Relaxed point defects in ZnCuGaSe3 (I-42d)

Each is one defect in a periodic cell, named by the atoms that it adds and removes. Nearby atoms may have rearranged, and its site needn't be the most stable one. Unless it was free, the lattice is the bulk crystal's, which may come from another functional.

Zn in place of one Se atom (Cu16Ga16Se47Zn17, charge +2), relaxed in r2SCAN:
96
Lattice="0 11.2573 0 11.2573 5.6287 0 2.8143 -2.8143 -16.7455" pbc="T T T"
Zn 2.835 2.782 -16.73
Se 4.215 6.975 -15.369
Se 4.258 1.357 -15.278
Se 9.829 1.392 -15.312
Se 7.051 4.2 -15.314
Se 12.692 4.171 -15.31
Se 9.858 7.034 -15.311
Se 7.042 9.822 -15.303
Se 12.675 9.828 -15.329
Cu 2.629 0.137 -14.072
Cu 2.834 5.601 -14.002
Cu 8.451 5.623 -13.971
Ga 5.599 8.378 -13.992
Ga 5.642 2.82 -13.905
Ga 11.223 2.801 -13.938
Ga 11.261 8.451 -13.936
Cu 8.417 11.248 -13.938
Se 4.179 4.222 -12.56
Se 9.79 4.213 -12.561
Se 7.072 7.045 -12.585
Se 9.821 9.848 -12.56
Zn 4.013 9.85 -12.561
Se 12.712 12.643 -12.622
Se 7.067 1.397 -12.532
Se 12.708 7.057 -12.502
Ga 5.641 5.623 -11.214
Ga 11.216 5.633 -11.189
Cu 8.424 8.445 -11.172
Ga 11.257 11.249 -11.187
Ga 5.589 0.068 -11.124
Cu 8.44 2.816 -11.142
Cu 2.823 2.853 -11.122
Cu 2.629 8.307 -11.05
Se 7.042 4.243 -9.801
Se 12.69 4.274 -9.814
Se 9.84 7.049 -9.803
Se 4.245 7.075 -9.835
Se 7.034 9.87 -9.819
Se 12.673 9.879 -9.794
Se 9.865 12.669 -9.81
Se 4.192 1.464 -9.746
Zn 8.447 5.648 -8.358
Zn 2.823 5.656 -8.375
Zn 11.258 8.458 -8.362
Zn 8.45 11.283 -8.373
Zn 11.272 14.072 -8.362
Zn 2.828 0.034 -8.323
Zn 5.648 2.857 -8.329
Zn 5.644 8.479 -8.347
Se 9.86 4.235 -6.954
Se 1.395 1.407 -6.928
Se 4.216 4.26 -6.937
Se 1.418 7.033 -6.939
Se 7.035 7.037 -6.942
Se 4.214 9.864 -6.928
Se 9.839 9.865 -6.95
Se 7.045 12.665 -6.942
Ga 2.814 2.828 -5.554
Cu 5.634 5.641 -5.565
Cu 11.254 5.623 -5.564
Ga 8.444 8.445 -5.554
Cu 5.636 11.265 -5.573
Cu 11.255 11.257 -5.586
Ga 8.454 14.077 -5.556
Ga 2.816 8.445 -5.534
Se 4.221 1.375 -4.196
Se 1.4 4.261 -4.191
Se 7.04 4.259 -4.194
Se 4.228 7.001 -4.176
Se 9.849 6.998 -4.187
Se 1.403 9.883 -4.173
Se 7.042 9.891 -4.188
Se 9.852 12.623 -4.187
Ga 5.631 2.812 -2.832
Cu 2.817 5.617 -2.807
Cu 8.444 5.624 -2.805
Ga 5.645 8.442 -2.821
Ga 11.258 8.439 -2.823
Cu 2.826 11.255 -2.806
Cu 8.447 11.257 -2.797
Ga 11.258 14.06 -2.813
Se 1.412 1.397 -1.441
Se 4.229 4.228 -1.44
Se 1.405 7 -1.429
Se 7.049 7.024 -1.428
Se 4.235 9.855 -1.436
Se 9.864 9.858 -1.425
Se 7.032 12.655 -1.435
Se 9.849 15.482 -1.433
Zn 2.854 8.397 -0.051
Zn 2.852 2.783 -0.03
Zn 5.643 5.617 -0.02
Zn 8.451 8.448 -0.018
Zn 0.038 11.225 -0.039
Zn 5.647 11.24 -0.015
Zn 8.441 14.069 -0.014

Zn in place of one Se atom (Cu16Ga16Se47Zn17, charge -2), relaxed in r2SCAN:
96
Lattice="0 11.2573 0 11.2573 5.6287 0 2.8143 -2.8143 -16.7455" pbc="T T T"
Zn 5.673 -0.041 -16.703
Zn 2.841 2.747 -16.689
Zn 8.468 2.79 -16.733
Zn 2.888 8.358 -16.731
Zn 8.448 8.456 -16.738
Se 12.652 4.171 -15.397
Se 4.282 6.972 -15.372
Se 9.883 1.393 -15.328
Se 7.053 4.19 -15.344
Se 9.864 7.028 -15.33
Se 7.072 9.816 -15.334
Se 12.679 9.819 -15.315
Se 4.22 1.331 -15.235
Cu 2.543 0.077 -14.019
Cu 2.867 5.617 -14.005
Cu 8.476 5.583 -13.984
Cu 8.397 11.297 -13.996
Ga 5.683 2.791 -13.89
Ga 11.292 2.799 -13.924
Ga 11.203 8.483 -13.904
Ga 5.495 8.57 -13.71
Se 4.21 4.224 -12.56
Se 9.865 4.214 -12.563
Se 7.15 6.966 -12.573
Zn 3.762 9.83 -12.575
Se 9.713 9.856 -12.559
Se 12.69 12.589 -12.577
Se 7.123 1.454 -12.544
Se 12.675 7.123 -12.528
Ga 5.446 -0.127 -11.399
Cu 8.452 2.858 -11.154
Ga 5.688 5.646 -11.231
Ga 11.279 5.64 -11.196
Ga 11.201 11.228 -11.215
Cu 2.865 2.833 -11.116
Cu 2.542 8.391 -11.074
Cu 8.395 8.418 -11.127
Se 4.23 7.119 -9.884
Se 7.045 4.246 -9.77
Se 9.869 7.049 -9.791
Se 7.052 9.896 -9.801
Se 12.667 9.883 -9.803
Se 9.849 12.679 -9.794
Se 4.266 1.478 -9.738
Se 12.63 4.279 -9.708
Zn 2.876 0.088 -8.38
Zn 2.839 5.701 -8.446
Zn 8.453 5.656 -8.383
Zn 5.69 8.491 -8.41
Zn 11.285 8.453 -8.364
Zn 8.435 11.246 -8.394
Zn 5.625 2.853 -8.334
Zn 11.225 14.081 -8.339
Se 1.424 7.038 -6.954
Se 4.227 9.861 -6.952
Se 1.42 1.405 -6.912
Se 9.824 4.243 -6.914
Se 4.201 4.296 -6.935
Se 7.046 7.037 -6.936
Se 9.862 9.864 -6.938
Se 7.057 12.665 -6.93
Ga 2.825 2.842 -5.563
Cu 5.642 5.646 -5.569
Cu 11.26 5.625 -5.564
Ga 2.826 8.456 -5.571
Ga 8.456 8.45 -5.566
Cu 5.635 11.258 -5.583
Cu 11.277 11.262 -5.591
Ga 8.436 14.07 -5.537
Se 4.231 1.382 -4.195
Se 1.411 4.259 -4.185
Se 7.028 4.26 -4.176
Se 4.22 7.009 -4.191
Se 9.855 7.004 -4.182
Se 1.414 9.876 -4.179
Se 7.048 9.886 -4.194
Se 9.868 12.622 -4.196
Ga 5.636 2.809 -2.802
Cu 2.838 5.614 -2.806
Cu 8.452 5.623 -2.801
Ga 5.628 8.447 -2.827
Ga 11.279 8.431 -2.808
Cu 8.471 11.242 -2.807
Cu 2.831 11.258 -2.801
Ga 11.275 14.043 -2.808
Se 7.02 7.016 -1.456
Se 7.059 12.644 -1.451
Se 1.417 1.393 -1.427
Se 4.23 4.221 -1.424
Se 1.397 6.963 -1.44
Se 4.241 9.849 -1.442
Se 9.871 9.845 -1.432
Se 9.871 15.476 -1.45
Zn 2.809 8.403 -0.033
Zn 8.431 8.428 -0.031
Zn 8.475 14.052 -0.011

Zn in place of one Se atom (Cu16Ga16Se47Zn17, charge -4), relaxed in r2SCAN:
96
Lattice="0 11.2573 0 11.2573 5.6287 0 2.8143 -2.8143 -16.7455" pbc="T T T"
Zn 5.649 5.601 -16.723
Zn 8.474 8.426 -16.706
Zn 4.935 -0.245 -16.122
Se 12.679 10.081 -15.49
Se 12.61 4.119 -15.354
Se 9.728 1.422 -15.334
Se 7.114 4.317 -15.299
Se 4.252 7.068 -15.331
Se 9.963 7.078 -15.316
Se 7.065 9.806 -15.301
Zn 3.883 1.64 -15.145
Cu 3.261 -0.515 -14.293
Ga 11.582 8.469 -14.068
Ga 5.612 2.716 -14.017
Cu 2.855 5.656 -13.952
Ga 11.15 2.792 -13.914
Cu 8.59 5.625 -13.94
Ga 5.734 8.383 -13.896
Cu 8.467 11.171 -13.893
Se 13.46 7.184 -13.257
Se 9.975 9.754 -12.619
Se 12.705 12.674 -12.573
Se 7.209 1.378 -12.469
Se 9.864 4.209 -12.519
Se 4.317 4.371 -12.529
Se 7.206 7.032 -12.529
Se 4.279 9.689 -12.444
Ga 11.474 6.109 -11.448
Cu 2.911 2.832 -11.323
Ga 5.691 5.694 -11.166
Ga 11.306 11.221 -11.228
Ga 5.702 11.27 -11.222
Cu 8.523 2.839 -11.117
Cu 2.742 8.417 -11.063
Cu 8.536 8.484 -11.149
Se 12.71 9.775 -9.852
Se 4.216 1.387 -9.841
Se 7.061 4.23 -9.765
Se 12.627 4.26 -9.804
Se 7.066 9.853 -9.778
Se 9.919 12.622 -9.781
Se 4.243 7.044 -9.735
Se 9.721 7.066 -9.638
Zn 2.795 -0.05 -8.435
Zn 5.605 2.806 -8.421
Zn 2.821 5.583 -8.409
Zn 11.193 8.449 -8.392
Zn 8.462 11.272 -8.387
Zn 11.321 14.094 -8.397
Zn 8.389 5.661 -8.295
Zn 5.635 8.478 -8.345
Se 1.421 1.422 -6.984
Se 7.036 12.673 -6.96
Se 4.208 4.207 -6.94
Se 9.827 4.207 -6.937
Se 1.429 6.995 -6.943
Se 6.968 7.043 -6.863
Se 4.215 9.887 -6.927
Se 9.839 9.894 -6.907
Ga 2.782 2.808 -5.556
Cu 11.238 5.67 -5.642
Ga 2.819 8.434 -5.575
Ga 8.421 8.463 -5.554
Cu 5.612 11.311 -5.583
Ga 8.411 2.832 -5.543
Cu 5.563 5.616 -5.538
Cu 11.257 11.284 -5.55
Se 1.412 9.933 -4.275
Se 4.213 1.41 -4.183
Se 1.396 4.258 -4.178
Se 6.981 4.255 -4.164
Se 4.183 6.999 -4.153
Se 9.833 7.01 -4.222
Se 6.987 9.898 -4.209
Se 9.828 12.656 -4.19
Ga 11.268 14.135 -2.867
Cu 8.405 5.666 -2.831
Ga 5.612 8.449 -2.807
Ga 11.225 8.443 -2.803
Cu 2.821 11.245 -2.833
Cu 8.373 11.298 -2.83
Ga 5.511 2.893 -2.717
Cu 2.819 5.588 -2.729
Se 1.373 1.357 -1.497
Se 1.387 7.115 -1.502
Se 9.792 9.887 -1.524
Se 9.822 15.517 -1.499
Se 7.004 7.031 -1.436
Se 4.229 9.877 -1.437
Se 6.978 12.684 -1.45
Se 4.064 4.149 -1.287
Zn 0.059 5.659 -0.048
Zn 5.495 5.651 -0.026
Zn 8.477 8.459 -0.029
Zn 8.331 14.174 -0.042
Zn 11.244 16.864 -0.041

Zn in place of one Se atom (Cu16Ga16Se47Zn17, charge +1, atomic moments summing to 0.7 μB), relaxed in r2SCAN:
96
Lattice="0 11.2573 0 11.2573 5.6287 0 2.8143 -2.8143 -16.7455" pbc="T T T"
Zn 2.833 2.778 -16.726
Zn 8.44 8.438 -16.733
Se 4.212 6.923 -15.427
Se 4.259 1.36 -15.279
Se 9.832 1.376 -15.307
Se 7.056 4.191 -15.319
Se 12.696 4.161 -15.31
Se 9.86 7.025 -15.312
Se 7.017 9.798 -15.284
Se 12.672 9.82 -15.327
Cu 2.62 0.148 -14.08
Cu 2.842 5.592 -14.001
Cu 8.443 5.623 -13.967
Ga 5.486 8.373 -13.972
Ga 5.656 2.812 -13.894
Ga 11.223 2.797 -13.933
Ga 11.255 8.446 -13.933
Cu 8.401 11.242 -13.935
Se 4.189 4.223 -12.557
Se 9.801 4.218 -12.56
Se 7.058 7.044 -12.603
Zn 4.054 9.845 -12.558
Se 9.815 9.843 -12.559
Se 12.711 12.633 -12.623
Se 7.056 1.395 -12.519
Se 12.711 7.065 -12.498
Cu 8.437 2.816 -11.154
Ga 5.657 5.633 -11.219
Ga 11.224 5.639 -11.188
Cu 8.403 8.444 -11.176
Ga 11.251 11.249 -11.191
Ga 5.476 0.072 -11.149
Cu 2.839 2.854 -11.118
Cu 2.614 8.293 -11.035
Se 7.055 4.253 -9.8
Se 12.701 4.288 -9.807
Se 4.254 7.08 -9.831
Se 9.84 7.064 -9.809
Se 7.018 9.901 -9.84
Se 12.671 9.883 -9.797
Se 9.867 12.677 -9.811
Se 4.209 1.523 -9.687
Zn 2.824 5.662 -8.386
Zn 8.453 5.658 -8.368
Zn 5.678 8.496 -8.367
Zn 11.26 8.466 -8.363
Zn 8.439 11.273 -8.397
Zn 11.273 14.085 -8.372
Zn 2.85 0.055 -8.322
Zn 5.677 2.888 -8.299
Se 9.855 4.24 -6.954
Se 9.837 9.874 -6.954
Se 1.394 1.41 -6.925
Se 4.212 4.279 -6.924
Se 1.421 7.043 -6.945
Se 7.045 7.042 -6.94
Se 4.226 9.862 -6.932
Se 7.061 12.664 -6.934
Ga 2.814 2.83 -5.555
Cu 11.254 5.622 -5.565
Cu 5.64 5.652 -5.564
Ga 8.452 8.451 -5.555
Cu 5.639 11.266 -5.575
Cu 11.26 11.26 -5.593
Ga 8.46 14.076 -5.552
Ga 2.823 8.45 -5.539
Se 4.223 1.376 -4.197
Se 1.401 4.262 -4.192
Se 7.039 4.259 -4.195
Se 4.231 7.005 -4.173
Se 9.848 6.996 -4.187
Se 1.407 9.884 -4.175
Se 7.046 9.893 -4.188
Se 9.857 12.618 -4.19
Ga 5.638 2.808 -2.827
Cu 2.83 5.605 -2.81
Cu 8.44 5.626 -2.806
Ga 5.652 8.444 -2.819
Ga 11.263 8.436 -2.825
Cu 2.829 11.255 -2.803
Cu 8.452 11.255 -2.795
Ga 11.261 14.056 -2.818
Se 1.41 1.394 -1.439
Se 4.234 4.216 -1.433
Se 1.399 6.977 -1.449
Se 7.048 7.02 -1.423
Se 4.244 9.853 -1.439
Se 9.866 9.851 -1.426
Se 7.028 12.644 -1.43
Se 9.844 15.474 -1.445
Zn 2.858 8.371 -0.076
Zn 2.858 2.769 -0.007
Zn 5.648 5.606 -0.008
Zn 8.46 8.438 -0.009
Zn 0.033 11.209 -0.041
Zn 8.444 14.06 -0.014

Zn in place of one Se atom (Cu16Ga16Se47Zn17, charge -1, atomic moments summing to 0.6 μB), relaxed in r2SCAN:
96
Lattice="0 11.2573 0 11.2573 5.6287 0 2.8143 -2.8143 -16.7455" pbc="T T T"
Zn 5.687 -0.062 -16.709
Zn 2.839 2.76 -16.707
Zn 8.467 2.787 -16.737
Zn 8.433 8.455 -16.721
Se 12.686 4.155 -15.359
Se 4.249 6.912 -15.432
Se 4.244 1.345 -15.26
Se 9.86 1.382 -15.311
Se 7.059 4.186 -15.332
Se 9.864 7.019 -15.326
Se 7.034 9.783 -15.287
Se 12.675 9.811 -15.317
Cu 2.585 0.114 -14.053
Cu 2.856 5.599 -14.001
Cu 8.457 5.61 -13.971
Cu 8.384 11.275 -13.964
Ga 5.681 2.793 -13.886
Ga 11.265 2.801 -13.926
Ga 11.221 8.459 -13.917
Ga 5.396 8.453 -13.841
Se 4.207 4.223 -12.559
Se 9.844 4.223 -12.563
Se 7.088 7.01 -12.607
Zn 3.915 9.852 -12.561
Se 9.762 9.854 -12.562
Se 12.698 12.606 -12.599
Se 7.083 1.425 -12.515
Se 12.695 7.102 -12.515
Ga 5.389 -0.008 -11.267
Cu 8.448 2.842 -11.163
Ga 5.681 5.647 -11.231
Ga 11.26 5.645 -11.191
Cu 8.385 8.432 -11.166
Ga 11.223 11.241 -11.202
Cu 2.86 2.845 -11.117
Cu 2.583 8.348 -11.061
Se 4.238 7.099 -9.861
Se 7.053 4.252 -9.786
Se 12.67 4.29 -9.751
Se 9.847 7.061 -9.809
Se 7.027 9.912 -9.833
Se 12.673 9.89 -9.8
Se 9.857 12.683 -9.801
Se 4.242 1.531 -9.677
Zn 2.832 5.688 -8.41
Zn 8.454 5.657 -8.38
Zn 5.693 8.497 -8.407
Zn 11.267 8.466 -8.375
Zn 8.424 11.253 -8.406
Zn 11.251 14.091 -8.361
Zn 2.87 0.076 -8.343
Zn 5.66 2.889 -8.295
Se 9.847 9.874 -6.951
Se 1.401 1.414 -6.921
Se 9.839 4.242 -6.933
Se 4.204 4.3 -6.917
Se 1.421 7.049 -6.947
Se 7.049 7.044 -6.943
Se 4.235 9.858 -6.944
Se 7.063 12.667 -6.928
Ga 2.819 2.836 -5.561
Cu 11.258 5.624 -5.565
Cu 5.649 5.656 -5.564
Ga 2.83 8.456 -5.557
Ga 8.458 8.454 -5.563
Cu 5.64 11.262 -5.58
Cu 11.269 11.261 -5.596
Ga 8.45 14.074 -5.543
Se 4.228 1.379 -4.198
Se 1.407 4.261 -4.191
Se 7.035 4.259 -4.184
Se 4.23 7.01 -4.18
Se 9.853 7.003 -4.184
Se 1.413 9.882 -4.178
Se 7.051 9.89 -4.191
Se 9.865 12.621 -4.195
Ga 5.641 2.805 -2.812
Cu 2.845 5.6 -2.81
Cu 8.446 5.627 -2.805
Ga 5.648 8.445 -2.82
Ga 11.277 8.432 -2.814
Cu 2.831 11.258 -2.8
Cu 8.464 11.251 -2.799
Ga 11.274 14.045 -2.814
Se 1.4 6.956 -1.454
Se 9.849 15.463 -1.458
Se 1.414 1.389 -1.426
Se 4.235 4.21 -1.422
Se 7.037 7.016 -1.433
Se 9.869 9.844 -1.43
Se 4.25 9.851 -1.444
Se 7.044 12.64 -1.435
Zn 2.847 8.371 -0.072
Zn 8.459 8.424 -0.011
Zn 0.05 11.166 -0.023
Zn 8.463 14.05 -0.005

Zn in place of one Se atom (Cu16Ga16Se47Zn17, charge -3, atomic moments summing to 0.7 μB), relaxed in r2SCAN:
96
Lattice="0 11.2573 0 11.2573 5.6287 0 2.8143 -2.8143 -16.7455" pbc="T T T"
Zn 5.654 5.61 -16.74
Zn 8.445 8.456 -16.726
Zn 14.021 8.532 -16.722
Zn 4.916 -0.241 -16.073
Se 12.63 10.134 -15.458
Se 12.581 4.088 -15.392
Se 9.721 1.431 -15.32
Se 7.125 4.333 -15.304
Se 4.25 7.063 -15.338
Se 9.933 7.098 -15.335
Se 7.043 9.821 -15.295
Zn 3.829 1.65 -15.066
Cu 3.149 -0.497 -14.309
Ga 5.614 2.776 -14.053
Ga 11.487 8.525 -14.088
Ga 11.159 2.78 -13.914
Cu 8.59 5.649 -13.934
Cu 2.864 5.669 -13.939
Ga 5.718 8.387 -13.899
Cu 8.444 11.189 -13.889
Se 13.269 7.165 -13.188
Se 9.936 9.778 -12.6
Se 12.706 12.682 -12.564
Se 7.18 1.422 -12.503
Se 9.874 4.23 -12.523
Se 4.303 4.359 -12.53
Se 7.183 7.034 -12.531
Se 4.261 9.739 -12.485
Ga 11.528 5.901 -11.368
Cu 2.892 2.817 -11.324
Ga 5.699 0.036 -11.233
Ga 5.688 5.681 -11.162
Ga 11.303 11.231 -11.219
Cu 8.524 2.84 -11.131
Cu 2.799 8.416 -11.097
Cu 8.507 8.479 -11.139
Se 12.712 9.784 -9.857
Se 4.212 1.392 -9.841
Se 7.071 4.23 -9.772
Se 12.679 4.202 -9.765
Se 7.055 9.864 -9.789
Se 9.914 12.638 -9.786
Se 4.249 7.042 -9.741
Se 9.8 7.04 -9.735
Zn 2.822 -0.041 -8.405
Zn 5.615 2.807 -8.415
Zn 2.825 5.584 -8.408
Zn 11.209 8.443 -8.405
Zn 8.46 11.275 -8.394
Zn 11.312 14.067 -8.355
Zn 8.439 5.659 -8.339
Zn 5.641 8.474 -8.345
Se 1.425 1.418 -6.981
Se 7.044 12.669 -6.957
Se 4.217 4.208 -6.946
Se 9.84 4.212 -6.933
Se 1.442 6.982 -6.932
Se 7.017 7.04 -6.896
Se 4.231 9.877 -6.913
Se 9.845 9.883 -6.934
Ga 2.795 2.809 -5.557
Cu 5.591 5.626 -5.566
Cu 11.262 5.653 -5.627
Ga 2.826 8.427 -5.567
Ga 8.445 8.46 -5.555
Cu 5.628 11.303 -5.572
Cu 11.26 11.259 -5.562
Ga 8.42 2.828 -5.542
Se 4.218 1.404 -4.183
Se 1.406 4.257 -4.178
Se 6.989 4.256 -4.175
Se 4.203 6.991 -4.162
Se 9.86 7.014 -4.218
Se 1.412 9.9 -4.245
Se 7.018 9.898 -4.204
Se 9.841 12.638 -4.199
Cu 8.418 5.665 -2.853
Ga 11.278 14.084 -2.851
Ga 5.626 8.449 -2.821
Ga 11.25 8.444 -2.792
Cu 2.818 11.248 -2.835
Cu 8.407 11.289 -2.815
Ga 5.518 2.895 -2.732
Cu 2.839 5.586 -2.738
Se 1.399 1.37 -1.476
Se 7.015 7.028 -1.452
Se 1.391 7.059 -1.46
Se 9.817 9.885 -1.481
Se 6.985 12.687 -1.459
Se 9.833 15.505 -1.521
Se 4.233 9.875 -1.448
Se 4.093 4.162 -1.29
Zn 8.308 14.216 -0.075
Zn 11.256 16.847 -0.07
Zn 5.52 5.665 -0.032
Zn 8.449 8.457 -0.031

Zn in place of one Cu atom (Cu15Ga16Se48Zn17, charge +1), relaxed in r2SCAN:
96
Lattice="0 11.2573 0 11.2573 5.6287 0 2.8143 -2.8143 -16.7455" pbc="T T T"
Se 4.208 1.414 -15.323
Se 9.835 1.412 -15.318
Se 7.042 4.216 -15.318
Se 12.669 4.223 -15.328
Se 4.213 7.042 -15.336
Se 9.841 7.048 -15.323
Se 7.043 9.855 -15.319
Se 12.669 9.852 -15.322
Cu 2.794 0.012 -13.972
Ga 11.229 2.847 -13.966
Cu 2.842 5.616 -13.981
Cu 8.449 5.628 -13.968
Ga 5.657 8.41 -13.969
Cu 8.447 11.255 -13.951
Ga 5.629 2.807 -13.943
Ga 11.26 8.445 -13.941
Se 7.071 1.4 -12.563
Se 4.183 4.214 -12.566
Se 9.802 4.219 -12.558
Se 7.086 7.034 -12.564
Se 12.707 7.04 -12.564
Se 4.211 9.869 -12.589
Se 9.822 9.854 -12.56
Se 12.682 12.643 -12.593
Ga 5.652 0.02 -11.157
Cu 2.817 2.812 -11.171
Cu 8.435 2.806 -11.17
Ga 5.648 5.604 -11.225
Ga 11.233 5.657 -11.225
Zn 2.816 8.444 -11.164
Cu 8.455 8.444 -11.174
Ga 11.242 11.237 -11.157
Se 4.218 1.412 -9.798
Se 7.041 4.227 -9.806
Se 12.65 4.253 -9.779
Se 4.238 7.01 -9.776
Se 9.846 7.03 -9.799
Se 12.675 9.843 -9.797
Se 7.054 9.851 -9.801
Se 9.839 12.66 -9.795
Zn 5.63 2.825 -8.355
Zn 8.441 5.63 -8.368
Zn 11.256 8.436 -8.351
Zn 2.847 0.024 -8.338
Zn 2.792 5.603 -8.336
Zn 5.65 8.476 -8.336
Zn 8.441 11.258 -8.346
Zn 11.243 14.04 -8.334
Se 1.413 1.392 -6.933
Se 4.217 4.228 -6.931
Se 9.844 4.226 -6.943
Se 1.416 7.022 -6.927
Se 7.04 7.028 -6.941
Se 4.215 9.856 -6.927
Se 9.845 9.852 -6.936
Se 7.037 12.661 -6.937
Cu 5.63 5.629 -5.573
Cu 11.254 5.622 -5.574
Cu 11.252 11.25 -5.571
Cu 5.632 11.26 -5.572
Ga 2.812 2.811 -5.54
Ga 2.812 8.44 -5.529
Ga 8.441 8.442 -5.541
Ga 8.44 14.071 -5.542
Se 4.225 1.369 -4.186
Se 1.406 4.257 -4.187
Se 7.033 4.259 -4.186
Se 4.226 6.995 -4.184
Se 9.852 6.995 -4.188
Se 1.403 9.888 -4.183
Se 7.034 9.888 -4.187
Se 9.85 12.624 -4.188
Ga 5.629 2.814 -2.819
Cu 2.817 5.624 -2.802
Cu 8.443 5.627 -2.804
Ga 5.631 8.443 -2.82
Ga 11.255 8.443 -2.821
Cu 2.817 11.255 -2.803
Cu 8.442 11.257 -2.801
Ga 11.256 14.067 -2.82
Se 1.403 1.398 -1.441
Se 4.224 4.226 -1.434
Se 1.406 7.025 -1.439
Se 7.031 7.024 -1.439
Se 4.226 9.857 -1.437
Se 9.851 9.857 -1.435
Se 7.032 12.657 -1.436
Se 9.85 15.483 -1.439
Zn 2.802 2.82 -0.017
Zn 5.621 5.634 -0.016
Zn 11.248 5.634 -0.027
Zn 2.819 8.436 -0.021
Zn 8.428 8.451 -0.021
Zn 5.622 11.264 -0.016
Zn 11.25 11.264 -0.017
Zn 8.436 14.077 -0.016

Zn in place of one Ga atom (Cu16Ga15Se48Zn17, charge -1), relaxed in r2SCAN:
96
Lattice="0 11.2573 0 11.2573 5.6287 0 2.8143 -2.8143 -16.7455" pbc="T T T"
Se 4.211 1.422 -15.319
Se 9.837 1.419 -15.315
Se 7.04 4.221 -15.325
Se 12.672 4.22 -15.314
Se 4.212 7.047 -15.324
Se 9.84 7.048 -15.322
Se 7.042 9.844 -15.319
Se 12.667 9.848 -15.322
Cu 2.824 -0.001 -13.954
Cu 2.816 5.629 -13.959
Cu 8.447 5.626 -13.96
Cu 8.445 11.254 -13.955
Ga 5.631 2.819 -13.932
Ga 11.262 2.812 -13.927
Ga 5.631 8.441 -13.929
Ga 11.263 8.439 -13.931
Se 7.072 1.405 -12.569
Se 4.19 4.227 -12.563
Se 9.817 4.222 -12.563
Se 7.072 7.028 -12.564
Se 12.701 7.027 -12.564
Se 4.188 9.847 -12.559
Se 9.817 9.845 -12.567
Se 12.702 12.658 -12.56
Ga 5.631 0.001 -11.186
Cu 2.818 2.81 -11.182
Cu 8.441 2.813 -11.178
Ga 5.624 5.633 -11.177
Ga 11.261 5.621 -11.18
Cu 2.814 8.44 -11.164
Cu 8.447 8.435 -11.178
Ga 11.254 11.25 -11.185
Se 4.219 1.411 -9.811
Se 7.046 4.223 -9.806
Se 12.672 4.227 -9.796
Se 4.216 7.029 -9.792
Se 9.843 7.028 -9.802
Se 12.671 9.841 -9.816
Se 7.052 9.851 -9.819
Se 9.838 12.66 -9.815
Zn 2.857 -0.018 -8.353
Zn 5.625 2.818 -8.363
Zn 2.777 5.639 -8.354
Zn 8.442 5.627 -8.361
Zn 11.258 8.443 -8.365
Zn 5.621 8.474 -8.351
Zn 8.441 11.259 -8.378
Zn 11.272 14.036 -8.353
Se 1.403 7.021 -6.954
Se 4.234 9.861 -6.953
Se 1.415 1.396 -6.95
Se 4.214 4.229 -6.942
Se 9.854 4.232 -6.949
Se 7.037 7.023 -6.943
Se 9.831 9.85 -6.945
Se 7.053 12.665 -6.945
Ga 2.813 2.81 -5.556
Cu 5.628 5.628 -5.568
Cu 11.259 5.631 -5.57
Ga 8.428 8.441 -5.552
Cu 5.629 11.255 -5.601
Cu 11.258 11.259 -5.607
Ga 8.465 14.071 -5.557
Zn 2.816 8.445 -5.548
Se 4.226 1.362 -4.191
Se 7.044 4.246 -4.194
Se 1.406 4.264 -4.193
Se 4.235 6.983 -4.177
Se 9.844 7.003 -4.19
Se 1.394 9.903 -4.18
Se 7.027 9.885 -4.186
Se 9.861 12.625 -4.186
Ga 5.626 2.811 -2.831
Cu 2.826 5.628 -2.8
Cu 8.442 5.625 -2.803
Ga 5.607 8.407 -2.845
Ga 11.258 8.445 -2.832
Cu 2.803 11.256 -2.803
Cu 8.443 11.255 -2.808
Ga 11.278 14.112 -2.849
Se 1.398 1.408 -1.429
Se 4.226 4.217 -1.426
Se 1.395 7.031 -1.445
Se 7.04 7.033 -1.43
Se 4.225 9.853 -1.441
Se 9.853 9.856 -1.434
Se 7.032 12.657 -1.437
Se 9.845 15.481 -1.428
Zn 2.805 2.819 -0.002
Zn 5.627 5.636 -0.019
Zn 11.245 5.634 -0.018
Zn 2.803 8.447 -0.025
Zn 8.439 8.447 -0.007
Zn 5.617 11.256 -0.023
Zn 11.255 11.268 -0.02
Zn 8.431 14.08 -0.007
